Relaxed structures from a DFT study of EtI adsorbed on dried amorphous SiO2, with strained, exposed Si and 1.4 free OH per nm²

They can include metastable forms and reference structures, such as a clean host or a free molecule. Learned potentials proposed many of the starting structures, and made any amorphous part.

A slab (C2H13IO58Si29), relaxed in r2SCAN+rVV10 with the first 34 atoms held:
103
Lattice="12.0481 0 0 -0.1842 12.0409 0 0 0 31" pbc="T T F"
H 6.495 8.504 5
H 1.397 2.37 5.221
H 5.891 4.253 5.189
H 11.44 11.547 5.236
O 0.269 11.591 5.618
O 0.771 2.226 5.933
O 8.161 3.645 6.092
H 10.633 4.226 6.212
Si 6.606 3.958 6.436
Si 6.571 8.685 6.449
Si 0.771 0.764 6.654
O 7.192 10.182 6.744
H 2.94 4.14 6.884
Si 9.444 3.98 7.027
O 5.941 2.668 7.147
O 7.549 7.546 7.092
O 5.076 8.57 7.086
O 2.237 0.405 7.21
O 6.488 5.182 7.481
O 9.145 0.083 7.704
O 11.695 0.874 7.784
O 9.067 5.368 7.81
O 3.884 10.753 7.875
O 9.703 2.679 7.951
Si 7.654 6.183 7.968
Si 7.948 10.878 8
Si 3.326 0.06 8.346
Si 10.2 1.178 8.301
Si 4.285 9.267 8.312
O 8.806 9.659 8.647
O 2.967 8.441 8.835
O 6.863 11.426 9.101
O 5.329 9.28 9.562
O 2.308 11.819 9.685
Si 2.978 4.299 8.355
O 3.082 5.891 8.523
Si 5.34 2.506 8.634
O 4.487 1.14 8.652
O 4.33 3.694 9.006
O 1.74 3.66 9.21
O 6.59 2.651 9.65
O 7.396 6.403 9.554
Si 2.867 7.042 9.607
O 10.465 1.08 9.869
O 1.414 6.79 10.28
Si 9.11 9.529 10.277
O 9.171 3.249 10.538
O 4.098 7.128 10.673
O 10.523 10.172 10.725
Si 7.07 11.625 10.68
O 8.114 0.94 10.85
Si 7.737 2.52 10.755
Si 1.371 3.329 10.768
O 9.016 7.999 10.786
Si 10.457 2.301 10.921
O 11.813 3.159 10.883
Si 7.743 7.007 11.015
Si 5.054 8.425 10.959
O 7.952 10.339 11.086
Si 2.025 0.298 11.157
O 2.111 1.94 11.21
O 6.459 7.871 11.526
O 0.306 11.924 11.471
O 5.793 11.931 11.645
O 1.791 4.626 11.693
Si 1.209 6.168 11.77
O 4.324 9.399 12.015
Si 11.341 10.77 12.002
O 8.079 5.899 12.149
O 7.226 2.967 12.195
O 10.197 1.597 12.331
O 11.742 6.112 12.345
O 2.826 11.647 12.25
O 0.239 9.572 12.541
O 1.94 7.312 12.693
Si 3.606 10.443 13.023
O 10.257 11.33 13.138
Si 9.333 0.52 13.229
Si 6.262 0.084 13.277
O 7.693 11.715 13.318
H 3.297 2.255 13.449
Si 1.195 8.591 13.416
Si 7.547 2.648 13.757
Si 8.275 5.688 13.769
O 2.471 9.566 13.866
O 4.848 11.187 13.867
O 6.258 1.581 13.992
Si 11.425 6.353 13.95
O 9.817 6.132 14.112
O 8.823 1.738 14.255
O 7.85 4.169 14.28
H 2.8 4.525 14.43
O 0.066 7.813 14.352
C 3.117 2.389 14.512
H 7.32 7.573 14.509
O 7.251 6.621 14.604
I 1.018 1.824 14.739
H 4.442 4.014 14.842
H 0.038 4.361 14.823
O 0.187 5.314 14.881
C 3.379 3.792 14.99
H 3.646 1.629 15.078
H 3.153 3.911 16.049

A slab (C2H13IO58Si29), relaxed in r2SCAN+rVV10 with the first 34 atoms held:
103
Lattice="12.0481 0 0 -0.1842 12.0409 0 0 0 31" pbc="T T F"
H 6.495 8.504 5
H 1.397 2.37 5.221
H 5.891 4.253 5.189
H 11.44 11.547 5.236
O 0.269 11.591 5.618
O 0.771 2.226 5.933
O 8.161 3.645 6.092
H 10.633 4.226 6.212
Si 6.606 3.958 6.436
Si 6.571 8.685 6.449
Si 0.771 0.764 6.654
O 7.192 10.182 6.744
H 2.94 4.14 6.884
Si 9.444 3.98 7.027
O 5.941 2.668 7.147
O 7.549 7.546 7.092
O 5.076 8.57 7.086
O 2.237 0.405 7.21
O 6.488 5.182 7.481
O 9.145 0.083 7.704
O 11.695 0.874 7.784
O 9.067 5.368 7.81
O 3.884 10.753 7.875
O 9.703 2.679 7.951
Si 7.654 6.183 7.968
Si 7.948 10.878 8
Si 3.326 0.06 8.346
Si 10.2 1.178 8.301
Si 4.285 9.267 8.312
O 8.806 9.659 8.647
O 2.967 8.441 8.835
O 6.863 11.426 9.101
O 5.329 9.28 9.562
O 2.308 11.819 9.685
Si 2.973 4.293 8.353
O 3.066 5.884 8.526
Si 5.339 2.508 8.635
O 4.485 1.143 8.652
O 4.326 3.695 9.007
O 1.736 3.637 9.197
O 7.404 6.393 9.558
Si 2.854 7.044 9.601
O 6.577 2.664 9.664
O 10.473 1.074 9.867
O 1.388 6.809 10.255
Si 9.105 9.525 10.281
O 9.172 3.248 10.524
O 4.082 7.129 10.669
O 10.518 10.17 10.735
Si 7.072 11.625 10.68
O 8.123 0.937 10.816
Si 7.742 2.513 10.75
Si 1.356 3.323 10.754
O 9.012 7.994 10.788
Si 10.449 2.295 10.918
O 11.803 3.155 10.876
Si 7.744 6.998 11.025
Si 5.052 8.42 10.954
O 7.945 10.334 11.085
Si 2.031 0.297 11.162
O 2.095 1.943 11.229
O 6.445 7.848 11.518
O 0.315 11.917 11.496
O 5.8 11.944 11.645
O 1.754 4.641 11.658
Si 1.177 6.184 11.739
O 4.323 9.397 12.006
Si 11.341 10.761 12.012
O 7.265 2.939 12.206
H 4.496 3.738 12.199
O 8.076 5.89 12.165
O 10.191 1.597 12.331
O 11.721 6.143 12.335
O 2.831 11.647 12.255
H 4.144 5.449 12.466
O 0.234 9.558 12.552
O 1.938 7.307 12.665
C 4.546 4.552 12.929
Si 3.62 10.443 13.02
Si 9.348 0.52 13.248
H 5.597 4.729 13.151
O 10.276 11.335 13.156
Si 6.272 0.086 13.28
O 7.706 11.728 13.302
Si 1.211 8.584 13.412
Si 7.569 2.635 13.773
Si 8.292 5.696 13.788
Si 11.43 6.349 13.948
O 2.483 9.56 13.861
O 4.86 11.183 13.861
O 6.269 1.58 14.004
H 2.719 3.988 13.966
O 9.834 6.121 14.122
C 3.775 4.154 14.158
O 8.842 1.729 14.281
O 7.846 4.166 14.289
O 0.11 7.792 14.372
O 7.385 6.741 14.616
H 4.201 3.304 14.684
O 0.118 5.192 14.813
H 6.483 6.504 14.857
H 0.902 5.457 15.307
I 3.791 5.758 15.638

A slab (C2H13IO58Si29), relaxed in r2SCAN+rVV10 with the first 34 atoms held:
103
Lattice="12.0481 0 0 -0.1842 12.0409 0 0 0 31" pbc="T T F"
H 6.495 8.504 5
H 1.397 2.37 5.221
H 5.891 4.253 5.189
H 11.44 11.547 5.236
O 0.269 11.591 5.618
O 0.771 2.226 5.933
O 8.161 3.645 6.092
H 10.633 4.226 6.212
Si 6.606 3.958 6.436
Si 6.571 8.685 6.449
Si 0.771 0.764 6.654
O 7.192 10.182 6.744
H 2.94 4.14 6.884
Si 9.444 3.98 7.027
O 5.941 2.668 7.147
O 7.549 7.546 7.092
O 5.076 8.57 7.086
O 2.237 0.405 7.21
O 6.488 5.182 7.481
O 9.145 0.083 7.704
O 11.695 0.874 7.784
O 9.067 5.368 7.81
O 3.884 10.753 7.875
O 9.703 2.679 7.951
Si 7.654 6.183 7.968
Si 7.948 10.878 8
Si 3.326 0.06 8.346
Si 10.2 1.178 8.301
Si 4.285 9.267 8.312
O 8.806 9.659 8.647
O 2.967 8.441 8.835
O 6.863 11.426 9.101
O 5.329 9.28 9.562
O 2.308 11.819 9.685
Si 2.979 4.297 8.355
O 3.08 5.889 8.524
O 4.487 1.139 8.65
Si 5.34 2.504 8.633
O 4.332 3.693 9.007
O 1.739 3.655 9.201
O 6.595 2.636 9.643
O 7.395 6.402 9.554
Si 2.865 7.042 9.607
O 10.456 1.075 9.87
O 1.408 6.798 10.276
Si 9.111 9.527 10.275
O 9.168 3.243 10.546
O 4.096 7.126 10.672
O 10.526 10.169 10.718
Si 7.067 11.62 10.682
Si 7.733 2.516 10.759
Si 1.371 3.326 10.76
O 9.016 7.997 10.785
O 8.111 0.936 10.875
Si 10.459 2.296 10.923
O 11.812 3.155 10.874
Si 7.742 7.007 11.014
Si 5.052 8.422 10.958
O 7.955 10.337 11.085
Si 2.027 0.301 11.159
O 2.113 1.94 11.2
O 6.457 7.871 11.525
O 0.307 11.922 11.474
O 5.788 11.918 11.644
O 1.785 4.631 11.675
Si 1.203 6.169 11.762
O 4.32 9.393 12.016
Si 11.339 10.768 11.998
O 8.076 5.899 12.149
O 7.205 2.977 12.189
O 2.825 11.642 12.25
O 10.214 1.593 12.337
O 11.736 6.111 12.341
O 0.231 9.569 12.545
O 1.934 7.31 12.689
Si 3.6 10.438 13.021
O 10.246 11.326 13.127
Si 9.322 0.517 13.217
Si 6.255 0.076 13.277
O 7.685 11.704 13.325
H 3.534 3.325 13.43
Si 1.19 8.586 13.415
Si 7.528 2.65 13.748
Si 8.269 5.685 13.768
Si 11.421 6.347 13.947
O 2.466 9.562 13.866
O 4.842 11.18 13.869
O 6.244 1.576 13.984
O 9.813 6.123 14.112
O 8.808 1.741 14.233
O 7.835 4.168 14.278
O 0.064 7.804 14.352
C 3.434 3.564 14.489
H 7.329 7.575 14.511
H 2.784 4.432 14.592
O 7.251 6.625 14.605
I 0.911 1.808 14.669
H 0.001 4.351 14.818
H 4.424 3.834 14.871
O 0.18 5.299 14.874
H 3.512 1.483 15.128
C 2.927 2.387 15.279
H 2.823 2.592 16.341

A slab (C2H13IO58Si29), relaxed in r2SCAN+rVV10 with the first 34 atoms held:
103
Lattice="12.0481 0 0 -0.1842 12.0409 0 0 0 31" pbc="T T F"
H 6.495 8.504 5
H 1.397 2.37 5.221
H 5.891 4.253 5.189
H 11.44 11.547 5.236
O 0.269 11.591 5.618
O 0.771 2.226 5.933
O 8.161 3.645 6.092
H 10.633 4.226 6.212
Si 6.606 3.958 6.436
Si 6.571 8.685 6.449
Si 0.771 0.764 6.654
O 7.192 10.182 6.744
H 2.94 4.14 6.884
Si 9.444 3.98 7.027
O 5.941 2.668 7.147
O 7.549 7.546 7.092
O 5.076 8.57 7.086
O 2.237 0.405 7.21
O 6.488 5.182 7.481
O 9.145 0.083 7.704
O 11.695 0.874 7.784
O 9.067 5.368 7.81
O 3.884 10.753 7.875
O 9.703 2.679 7.951
Si 7.654 6.183 7.968
Si 7.948 10.878 8
Si 3.326 0.06 8.346
Si 10.2 1.178 8.301
Si 4.285 9.267 8.312
O 8.806 9.659 8.647
O 2.967 8.441 8.835
O 6.863 11.426 9.101
O 5.329 9.28 9.562
O 2.308 11.819 9.685
Si 2.998 4.286 8.363
O 3.073 5.879 8.536
Si 5.356 2.494 8.631
O 4.485 1.14 8.655
O 4.361 3.695 9.015
O 1.771 3.624 9.217
O 7.378 6.417 9.545
O 6.662 2.591 9.576
Si 2.867 7.04 9.612
O 10.418 1.05 9.877
Si 9.156 9.515 10.248
O 1.42 6.789 10.303
O 10.626 10.085 10.576
O 9.192 3.201 10.669
O 4.108 7.122 10.667
Si 7.102 11.608 10.69
Si 7.719 2.525 10.774
Si 1.379 3.298 10.77
O 9.026 7.992 10.773
O 11.825 3.104 10.872
O 8.089 0.949 10.978
Si 10.48 2.225 10.988
Si 7.734 7.029 10.996
Si 5.048 8.428 10.957
O 8.047 10.366 11.079
Si 2.04 0.28 11.164
O 2.113 1.919 11.247
O 6.466 7.907 11.523
O 0.323 11.89 11.468
O 1.776 4.603 11.694
O 5.827 11.816 11.673
Si 1.21 6.145 11.783
Si 11.349 10.698 11.9
O 4.293 9.373 12.018
O 7.032 3.09 12.096
O 8.052 5.913 12.119
O 2.83 11.633 12.266
O 10.374 1.486 12.403
O 11.742 6.089 12.37
O 0.264 9.516 12.466
O 1.945 7.268 12.726
O 10.166 11.171 12.932
Si 3.605 10.425 13.036
Si 6.276 0.033 13.302
Si 9.367 0.467 13.292
Si 1.195 8.57 13.397
O 7.699 11.669 13.458
H 0.633 1.439 13.642
Si 7.401 2.713 13.634
Si 8.196 5.72 13.737
O 6.189 1.577 13.898
Si 11.361 6.376 13.946
O 2.453 9.553 13.874
O 4.848 11.142 13.89
O 8.728 1.875 14.007
O 9.752 6.141 14.097
O 7.714 4.219 14.231
O 0.042 7.817 14.336
H 1.306 2.911 14.353
H 7.243 7.641 14.372
C 0.875 1.931 14.583
O 7.201 6.7 14.554
H 10.887 2.665 14.88
O 0.029 5.302 14.939
H 1.625 1.345 15.113
H 11.511 4.595 15.251
C 11.684 2.144 15.41
I 10.69 0.262 15.886
H 11.873 2.587 16.385
